Relaxed structures from a DFT study of XeF2 adsorbed on amorphous InGaZnO4 with 6.9 OH per nm²

They can include metastable forms and reference structures, such as a clean host or a free molecule. Learned potentials proposed many of the starting structures, and made any amorphous part.

A slab (F2Ga12H14In12O55XeZn12), relaxed in r2SCAN+rVV10 with the first 49 atoms held:
108
Lattice="10.829 0 0 0.3179 10.7511 0 0 0 33" pbc="T T F"
H 6.159 1.301 5.038
H 9.985 6.903 5
O 6.706 1.677 5.732
H 1.831 8.44 5.737
O 10.09 6.826 5.95
H 6.772 5.285 6.134
O 8.868 9.608 6.05
O 2.513 8.651 6.381
H 3.297 10.146 6.561
Zn 3.717 7.121 6.902
Zn 6.086 3.032 7.03
O 6.423 4.947 6.963
O 2.601 5.678 7.016
In 7.698 0.346 7.124
Zn 0.766 6.134 7.088
Ga 9.493 8.29 7.071
O 3.888 10.652 7.162
O 5.386 7.717 7.442
O 4.489 2.702 8.114
O 0.259 7.92 8.051
O 1.716 3.176 8.243
Zn 1.709 9.127 8.236
Ga 4.83 9.322 8.173
O 7.258 2.042 8.269
In 2.622 1.39 8.402
H 9.552 5.044 8.396
O 10.501 5.272 8.447
O 8.415 7.617 8.45
O 6.345 10.305 8.376
In 3.377 4.463 8.578
In 6.727 6.307 8.645
O 9.246 10.389 8.787
O 0.994 0.127 8.881
O 3.435 8.629 9.243
In 5.629 1.426 9.6
O 8.09 4.944 9.619
O 4.987 5.459 9.582
Ga 10.218 0.599 9.681
O 9.913 2.411 9.734
Zn 8.079 2.971 9.749
In 10.23 7.105 9.838
In 7.68 9.351 9.783
In 0.573 3.853 9.89
O 3.678 0.929 10.12
O 2.184 5.177 10.183
Zn 4.381 7.154 10.381
O 6.287 7.765 10.385
O 6.467 2.804 10.964
Zn 2.419 8.977 10.968
O 0.56 8.506 10.884
O 6.588 0.075 10.969
O 1.536 2.354 11.116
O 10.405 5.546 11.213
Zn 5.668 4.571 11.292
Ga 8.681 4.995 11.428
O 9.964 0.342 11.526
O 8.758 8.317 11.475
Ga 2.89 1.187 11.863
O 3.3 7.319 11.902
Ga 7.095 7.545 12.076
Ga 10.28 9.337 12.092
O 8.915 3.307 12.163
O 7.181 5.718 12.213
In 2.299 5.439 12.283
O 3.044 10.106 12.324
In 10.759 2.178 12.453
In 6.539 1.255 12.598
O 4.25 4.603 12.658
O 4.455 1.649 12.857
O 6.002 8.458 13.209
Zn 4.092 8.612 13.161
O 1.624 1.331 13.46
O 1 4.067 13.528
Ga 4.723 3.241 13.753
O 10.791 9.602 13.846
O 1.342 6.583 13.861
O 6.598 2.949 14.014
Ga 8.401 3.385 13.954
O 7.417 0.034 14.065
Zn 1.894 10.292 14.206
H 1.871 7.266 14.324
O 9.696 2.112 14.417
O 9.123 4.967 14.494
Ga 6.929 9.223 14.622
Zn 9.226 0.297 14.709
O 2.926 8.699 14.75
Ga 0.217 5.342 14.767
O 8.276 7.98 14.759
In 1.554 2.576 15.097
O 3.666 3.156 15.299
Zn 10.245 8.438 15.305
H 3.467 8.836 15.54
Ga 8.496 6.344 15.581
O 1.474 0.685 16.016
H 4.136 2.648 15.979
O 10.313 6.671 15.961
O 5.741 9.385 15.982
O 0.818 4.189 16.21
H 5.683 10.293 16.299
O 9.992 10.104 16.377
H 0.717 0.452 16.571
O 7.206 5.712 16.657
F 5.579 1.69 16.822
H 0.127 4.045 16.87
H 6.568 6.394 16.892
H 9.333 10.018 17.07
Xe 7.379 2.54 17.216
F 9.167 3.329 17.625

A slab (F2Ga12H14In12O55XeZn12), relaxed in r2SCAN+rVV10 with the first 49 atoms held:
108
Lattice="10.829 0 0 0.3179 10.7511 0 0 0 33" pbc="T T F"
H 6.159 1.301 5.038
H 9.985 6.903 5
O 6.706 1.677 5.732
H 1.831 8.44 5.737
O 10.09 6.826 5.95
H 6.772 5.285 6.134
O 8.868 9.608 6.05
O 2.513 8.651 6.381
H 3.297 10.146 6.561
Zn 3.717 7.121 6.902
Zn 6.086 3.032 7.03
O 6.423 4.947 6.963
O 2.601 5.678 7.016
In 7.698 0.346 7.124
Zn 0.766 6.134 7.088
Ga 9.493 8.29 7.071
O 3.888 10.652 7.162
O 5.386 7.717 7.442
O 4.489 2.702 8.114
O 0.259 7.92 8.051
O 1.716 3.176 8.243
Zn 1.709 9.127 8.236
Ga 4.83 9.322 8.173
O 7.258 2.042 8.269
In 2.622 1.39 8.402
H 9.552 5.044 8.396
O 10.501 5.272 8.447
O 8.415 7.617 8.45
O 6.345 10.305 8.376
In 3.377 4.463 8.578
In 6.727 6.307 8.645
O 9.246 10.389 8.787
O 0.994 0.127 8.881
O 3.435 8.629 9.243
In 5.629 1.426 9.6
O 8.09 4.944 9.619
O 4.987 5.459 9.582
Ga 10.218 0.599 9.681
O 9.913 2.411 9.734
Zn 8.079 2.971 9.749
In 10.23 7.105 9.838
In 7.68 9.351 9.783
In 0.573 3.853 9.89
O 3.678 0.929 10.12
O 2.184 5.177 10.183
Zn 4.381 7.154 10.381
O 6.287 7.765 10.385
O 6.467 2.804 10.964
Zn 2.419 8.977 10.968
O 0.572 8.494 10.884
O 6.597 0.082 10.974
O 1.539 2.352 11.104
O 10.394 5.527 11.21
Zn 5.685 4.586 11.283
O 8.775 8.321 11.432
O 9.963 0.336 11.521
Ga 8.676 4.96 11.458
Ga 2.895 1.191 11.861
O 3.302 7.323 11.905
Ga 7.127 7.552 12.089
Ga 10.285 9.329 12.079
O 8.886 3.272 12.216
O 7.176 5.724 12.206
In 2.299 5.442 12.27
O 3.047 10.107 12.325
In 10.749 2.179 12.422
In 6.556 1.279 12.589
O 4.257 4.62 12.64
O 4.453 1.646 12.881
Zn 4.109 8.618 13.144
O 6.011 8.523 13.172
O 1.641 1.343 13.441
O 0.984 4.082 13.509
Ga 4.719 3.252 13.732
O 1.318 6.619 13.82
O 10.815 9.62 13.824
O 6.593 2.957 13.996
O 7.411 0.083 14.113
Ga 8.421 3.349 14.063
Zn 1.901 10.3 14.175
H 1.861 7.297 14.277
O 9.791 2.102 14.423
O 9.137 4.99 14.408
O 8.372 7.935 14.409
Ga 7.026 9.194 14.567
Zn 9.255 0.303 14.707
Ga 0.198 5.375 14.716
O 2.923 8.694 14.731
In 1.475 2.569 15.073
Zn 10.263 8.411 15.226
O 3.621 3.211 15.266
Ga 8.45 6.377 15.432
H 3.389 8.762 15.572
H 3.617 4.049 15.745
O 10.261 6.669 15.938
O 1.412 0.682 15.996
O 6.096 8.999 16.112
O 0.946 4.295 16.161
F 8.087 3.246 16.343
O 9.932 10.034 16.347
O 7.009 6.061 16.44
H 0.656 0.434 16.544
H 6.545 6.901 16.575
H 5.861 9.797 16.598
Xe 6.597 2.026 16.996
H 0.448 4.338 16.982
H 9.252 9.927 17.018
F 5.209 0.755 17.66

A slab (F2Ga12H14In12O55XeZn12), relaxed in r2SCAN+rVV10 with the first 49 atoms held:
108
Lattice="10.829 0 0 0.3179 10.7511 0 0 0 33" pbc="T T F"
H 6.159 1.301 5.038
H 9.985 6.903 5
O 6.706 1.677 5.732
H 1.831 8.44 5.737
O 10.09 6.826 5.95
H 6.772 5.285 6.134
O 8.868 9.608 6.05
O 2.513 8.651 6.381
H 3.297 10.146 6.561
Zn 3.717 7.121 6.902
Zn 6.086 3.032 7.03
O 6.423 4.947 6.963
O 2.601 5.678 7.016
In 7.698 0.346 7.124
Zn 0.766 6.134 7.088
Ga 9.493 8.29 7.071
O 3.888 10.652 7.162
O 5.386 7.717 7.442
O 4.489 2.702 8.114
O 0.259 7.92 8.051
O 1.716 3.176 8.243
Zn 1.709 9.127 8.236
Ga 4.83 9.322 8.173
O 7.258 2.042 8.269
In 2.622 1.39 8.402
H 9.552 5.044 8.396
O 10.501 5.272 8.447
O 8.415 7.617 8.45
O 6.345 10.305 8.376
In 3.377 4.463 8.578
In 6.727 6.307 8.645
O 9.246 10.389 8.787
O 0.994 0.127 8.881
O 3.435 8.629 9.243
In 5.629 1.426 9.6
O 8.09 4.944 9.619
O 4.987 5.459 9.582
Ga 10.218 0.599 9.681
O 9.913 2.411 9.734
Zn 8.079 2.971 9.749
In 10.23 7.105 9.838
In 7.68 9.351 9.783
In 0.573 3.853 9.89
O 3.678 0.929 10.12
O 2.184 5.177 10.183
Zn 4.381 7.154 10.381
O 6.287 7.765 10.385
O 6.467 2.804 10.964
Zn 2.419 8.977 10.968
O 0.572 8.494 10.884
O 6.596 0.082 10.973
O 1.539 2.352 11.104
O 10.393 5.526 11.21
Zn 5.686 4.587 11.284
O 8.774 8.322 11.432
O 9.964 0.336 11.52
Ga 8.675 4.959 11.459
Ga 2.896 1.191 11.861
O 3.303 7.323 11.906
Ga 7.127 7.554 12.092
Ga 10.283 9.329 12.078
O 8.885 3.271 12.218
O 7.175 5.725 12.207
In 2.299 5.441 12.27
O 3.046 10.107 12.325
In 10.749 2.18 12.422
In 6.558 1.28 12.587
O 4.255 4.618 12.64
O 4.454 1.644 12.88
Zn 4.109 8.619 13.144
O 6.01 8.525 13.178
O 1.641 1.343 13.441
O 0.984 4.08 13.51
Ga 4.718 3.25 13.732
O 1.314 6.618 13.816
O 10.814 9.619 13.823
O 6.592 2.957 13.995
O 7.417 0.083 14.105
Ga 8.421 3.345 14.066
Zn 1.897 10.3 14.171
H 1.855 7.3 14.271
O 9.794 2.101 14.423
O 9.137 4.986 14.407
O 8.372 7.928 14.399
Ga 7.035 9.195 14.568
Zn 9.258 0.303 14.711
Ga 0.198 5.373 14.715
O 2.915 8.692 14.727
In 1.473 2.567 15.074
Zn 10.261 8.407 15.222
O 3.621 3.206 15.267
Ga 8.448 6.374 15.427
H 3.36 8.752 15.58
H 3.622 4.041 15.751
O 10.259 6.667 15.935
O 1.407 0.678 15.994
O 6.166 9.006 16.148
O 0.945 4.294 16.162
F 8.087 3.23 16.342
O 9.92 10.026 16.347
O 7.008 6.051 16.434
H 0.657 0.433 16.552
H 6.549 6.891 16.582
H 5.86 9.803 16.592
Xe 6.582 2.025 16.993
H 0.444 4.337 16.982
H 9.226 9.911 17.002
F 5.175 0.773 17.651

A slab (F2Ga12H14In12O55XeZn12), relaxed in r2SCAN+rVV10 with the first 49 atoms held:
108
Lattice="10.829 0 0 0.3179 10.7511 0 0 0 33" pbc="T T F"
H 6.159 1.301 5.038
H 9.985 6.903 5
O 6.706 1.677 5.732
H 1.831 8.44 5.737
O 10.09 6.826 5.95
H 6.772 5.285 6.134
O 8.868 9.608 6.05
O 2.513 8.651 6.381
H 3.297 10.146 6.561
Zn 3.717 7.121 6.902
Zn 6.086 3.032 7.03
O 6.423 4.947 6.963
O 2.601 5.678 7.016
In 7.698 0.346 7.124
Zn 0.766 6.134 7.088
Ga 9.493 8.29 7.071
O 3.888 10.652 7.162
O 5.386 7.717 7.442
O 4.489 2.702 8.114
O 0.259 7.92 8.051
O 1.716 3.176 8.243
Zn 1.709 9.127 8.236
Ga 4.83 9.322 8.173
O 7.258 2.042 8.269
In 2.622 1.39 8.402
H 9.552 5.044 8.396
O 10.501 5.272 8.447
O 8.415 7.617 8.45
O 6.345 10.305 8.376
In 3.377 4.463 8.578
In 6.727 6.307 8.645
O 9.246 10.389 8.787
O 0.994 0.127 8.881
O 3.435 8.629 9.243
In 5.629 1.426 9.6
O 8.09 4.944 9.619
O 4.987 5.459 9.582
Ga 10.218 0.599 9.681
O 9.913 2.411 9.734
Zn 8.079 2.971 9.749
In 10.23 7.105 9.838
In 7.68 9.351 9.783
In 0.573 3.853 9.89
O 3.678 0.929 10.12
O 2.184 5.177 10.183
Zn 4.381 7.154 10.381
O 6.287 7.765 10.385
O 6.467 2.804 10.964
Zn 2.419 8.977 10.968
O 0.572 8.493 10.884
O 6.594 0.081 10.972
O 1.54 2.352 11.104
O 10.392 5.526 11.21
Zn 5.686 4.587 11.284
O 8.774 8.323 11.429
O 9.965 0.336 11.52
Ga 8.674 4.959 11.459
Ga 2.896 1.192 11.861
O 3.304 7.323 11.906
Ga 7.129 7.555 12.096
Ga 10.282 9.33 12.076
O 8.884 3.27 12.217
O 7.175 5.725 12.206
In 2.299 5.441 12.269
O 3.046 10.107 12.325
In 10.749 2.18 12.421
In 6.558 1.28 12.585
O 4.256 4.618 12.64
O 4.454 1.644 12.88
Zn 4.109 8.62 13.143
O 6.01 8.527 13.183
O 1.642 1.343 13.441
O 0.985 4.08 13.509
Ga 4.717 3.249 13.731
O 1.312 6.618 13.813
O 10.815 9.619 13.821
O 6.592 2.956 13.995
O 7.424 0.082 14.096
Ga 8.42 3.342 14.065
Zn 1.895 10.3 14.168
H 1.853 7.301 14.267
O 9.797 2.101 14.423
O 9.137 4.981 14.409
O 8.376 7.917 14.374
Ga 7.051 9.193 14.564
Zn 9.262 0.305 14.713
Ga 0.198 5.372 14.714
O 2.913 8.692 14.726
In 1.472 2.568 15.073
Zn 10.261 8.405 15.215
O 3.619 3.205 15.266
Ga 8.449 6.373 15.421
H 3.341 8.744 15.587
H 3.62 4.04 15.75
O 10.259 6.667 15.932
O 1.405 0.678 15.992
O 0.947 4.295 16.161
O 6.25 9.006 16.18
F 8.081 3.21 16.345
O 9.898 10.015 16.343
O 7.009 6.057 16.429
H 0.665 0.436 16.564
H 6.563 6.903 16.588
H 5.875 9.792 16.591
Xe 6.569 2.007 16.984
H 0.446 4.339 16.981
H 9.184 9.891 16.975
F 5.15 0.762 17.629

A slab (F2Ga12H14In12O55XeZn12), relaxed in r2SCAN+rVV10 with the first 49 atoms held:
108
Lattice="10.829 0 0 0.3179 10.7511 0 0 0 33" pbc="T T F"
H 6.159 1.301 5.038
H 9.985 6.903 5
O 6.706 1.677 5.732
H 1.831 8.44 5.737
O 10.09 6.826 5.95
H 6.772 5.285 6.134
O 8.868 9.608 6.05
O 2.513 8.651 6.381
H 3.297 10.146 6.561
Zn 3.717 7.121 6.902
Zn 6.086 3.032 7.03
O 6.423 4.947 6.963
O 2.601 5.678 7.016
In 7.698 0.346 7.124
Zn 0.766 6.134 7.088
Ga 9.493 8.29 7.071
O 3.888 10.652 7.162
O 5.386 7.717 7.442
O 4.489 2.702 8.114
O 0.259 7.92 8.051
O 1.716 3.176 8.243
Zn 1.709 9.127 8.236
Ga 4.83 9.322 8.173
O 7.258 2.042 8.269
In 2.622 1.39 8.402
H 9.552 5.044 8.396
O 10.501 5.272 8.447
O 8.415 7.617 8.45
O 6.345 10.305 8.376
In 3.377 4.463 8.578
In 6.727 6.307 8.645
O 9.246 10.389 8.787
O 0.994 0.127 8.881
O 3.435 8.629 9.243
In 5.629 1.426 9.6
O 8.09 4.944 9.619
O 4.987 5.459 9.582
Ga 10.218 0.599 9.681
O 9.913 2.411 9.734
Zn 8.079 2.971 9.749
In 10.23 7.105 9.838
In 7.68 9.351 9.783
In 0.573 3.853 9.89
O 3.678 0.929 10.12
O 2.184 5.177 10.183
Zn 4.381 7.154 10.381
O 6.287 7.765 10.385
O 6.467 2.804 10.964
Zn 2.419 8.977 10.968
O 0.614 8.449 10.918
O 6.638 0.133 10.957
O 1.531 2.319 11.096
O 10.381 5.459 11.172
Zn 5.698 4.592 11.276
O 8.842 8.31 11.29
O 10.011 0.287 11.503
Ga 8.701 4.935 11.701
Ga 2.958 1.216 11.845
O 3.31 7.358 11.908
O 7.091 5.73 12.103
Ga 7.164 7.589 12.134
Ga 10.277 9.28 12.103
O 8.761 3.116 12.211
In 2.345 5.429 12.267
In 10.641 2.162 12.367
O 3.001 10.126 12.358
In 6.637 1.313 12.607
O 4.255 4.578 12.614
O 4.479 1.673 12.844
O 5.971 8.799 12.956
Zn 4.144 8.6 13.201
O 1.615 1.358 13.314
O 0.955 4.057 13.365
Ga 4.756 3.26 13.773
O 9.126 5.09 13.819
O 1.399 6.539 13.836
O 8.11 7.806 13.814
O 10.797 9.57 13.849
O 7.517 0.06 14.037
O 6.594 2.955 14.002
Zn 1.921 10.338 14.102
Ga 8.425 3.352 14.249
H 1.833 7.3 14.275
O 9.882 2.091 14.394
Ga 10.922 5.401 14.537
Ga 7.023 9.213 14.536
O 2.851 8.713 14.68
Zn 9.271 0.31 14.768
In 1.376 2.639 14.992
Ga 8.282 6.359 14.975
O 3.505 3.227 15.184
Zn 10.158 8.534 15.455
H 3.425 8.851 15.451
O 10.004 6.687 15.644
O 5.532 8.959 15.606
O 6.693 5.984 15.711
O 1.564 0.68 15.793
H 6.175 6.803 15.753
H 3.76 3.722 15.97
F 8.545 3.8 16.027
O 0.519 4.24 16.044
F 8.194 8.971 16.089
H 0.777 0.331 16.277
H 10.483 4.035 16.446
O 10.429 10.268 16.395
H 5.76 9.157 16.52
H 9.829 10.281 17.148
Xe 6.41 1.416 17.353

A slab (F2Ga12H14In12O55XeZn12, net moment 2 μB), relaxed in r2SCAN+rVV10 with the first 49 atoms held:
108
Lattice="10.829 0 0 0.3179 10.7511 0 0 0 33" pbc="T T F"
H 6.159 1.301 5.038
H 9.985 6.903 5
O 6.706 1.677 5.732
H 1.831 8.44 5.737
O 10.09 6.826 5.95
H 6.772 5.285 6.134
O 8.868 9.608 6.05
O 2.513 8.651 6.381
H 3.297 10.146 6.561
Zn 3.717 7.121 6.902
Zn 6.086 3.032 7.03
O 6.423 4.947 6.963
O 2.601 5.678 7.016
In 7.698 0.346 7.124
Zn 0.766 6.134 7.088
Ga 9.493 8.29 7.071
O 3.888 10.652 7.162
O 5.386 7.717 7.442
O 4.489 2.702 8.114
O 0.259 7.92 8.051
O 1.716 3.176 8.243
Zn 1.709 9.127 8.236
Ga 4.83 9.322 8.173
O 7.258 2.042 8.269
In 2.622 1.39 8.402
H 9.552 5.044 8.396
O 10.501 5.272 8.447
O 8.415 7.617 8.45
O 6.345 10.305 8.376
In 3.377 4.463 8.578
In 6.727 6.307 8.645
O 9.246 10.389 8.787
O 0.994 0.127 8.881
O 3.435 8.629 9.243
In 5.629 1.426 9.6
O 8.09 4.944 9.619
O 4.987 5.459 9.582
Ga 10.218 0.599 9.681
O 9.913 2.411 9.734
Zn 8.079 2.971 9.749
In 10.23 7.105 9.838
In 7.68 9.351 9.783
In 0.573 3.853 9.89
O 3.678 0.929 10.12
O 2.184 5.177 10.183
Zn 4.381 7.154 10.381
O 6.287 7.765 10.385
O 6.467 2.804 10.964
Zn 2.419 8.977 10.968
O 0.593 8.482 10.908
O 6.588 0.088 10.988
O 1.56 2.299 11.148
O 10.379 5.465 11.163
Zn 5.666 4.575 11.264
O 8.821 8.302 11.34
O 9.98 0.308 11.509
Ga 8.664 4.945 11.591
Ga 3.005 1.161 11.866
O 3.327 7.351 11.918
O 7.062 5.712 12.098
Ga 7.167 7.549 12.099
Ga 10.27 9.3 12.1
O 8.746 3.146 12.211
In 2.336 5.459 12.262
In 10.595 2.187 12.368
O 3.026 10.11 12.372
In 6.649 1.358 12.584
O 4.229 4.567 12.611
O 4.487 1.647 12.894
O 5.966 8.752 12.984
Zn 4.09 8.612 13.233
O 1.57 1.406 13.277
O 0.927 4.11 13.34
O 1.292 6.642 13.741
Ga 4.744 3.263 13.772
O 9.089 5.183 13.754
O 7.91 7.775 13.892
O 10.737 9.595 13.862
O 7.532 0.091 14.013
O 6.588 2.983 14.011
Zn 1.855 10.324 14.102
Ga 8.409 3.433 14.183
H 1.774 7.338 14.24
O 9.843 2.181 14.442
Ga 10.862 5.473 14.456
Ga 7.013 9.313 14.6
O 2.791 8.674 14.701
Zn 9.272 0.379 14.779
In 1.373 2.72 14.955
Ga 8.184 6.252 15.074
O 3.502 3.27 15.193
Zn 10.114 8.578 15.493
H 3.344 8.814 15.483
O 9.915 6.738 15.622
O 5.466 9.155 15.578
O 1.56 0.776 15.756
O 6.56 6.096 15.816
H 6.108 6.951 15.794
H 3.689 3.922 15.877
F 8.425 4.15 15.924
O 0.58 4.387 15.986
F 8.16 9.056 16.121
H 0.782 0.45 16.261
O 10.423 10.311 16.401
H 10.628 4.255 16.541
H 5.626 9.428 16.487
H 9.83 10.348 17.159
Xe 6.686 1.536 17.384
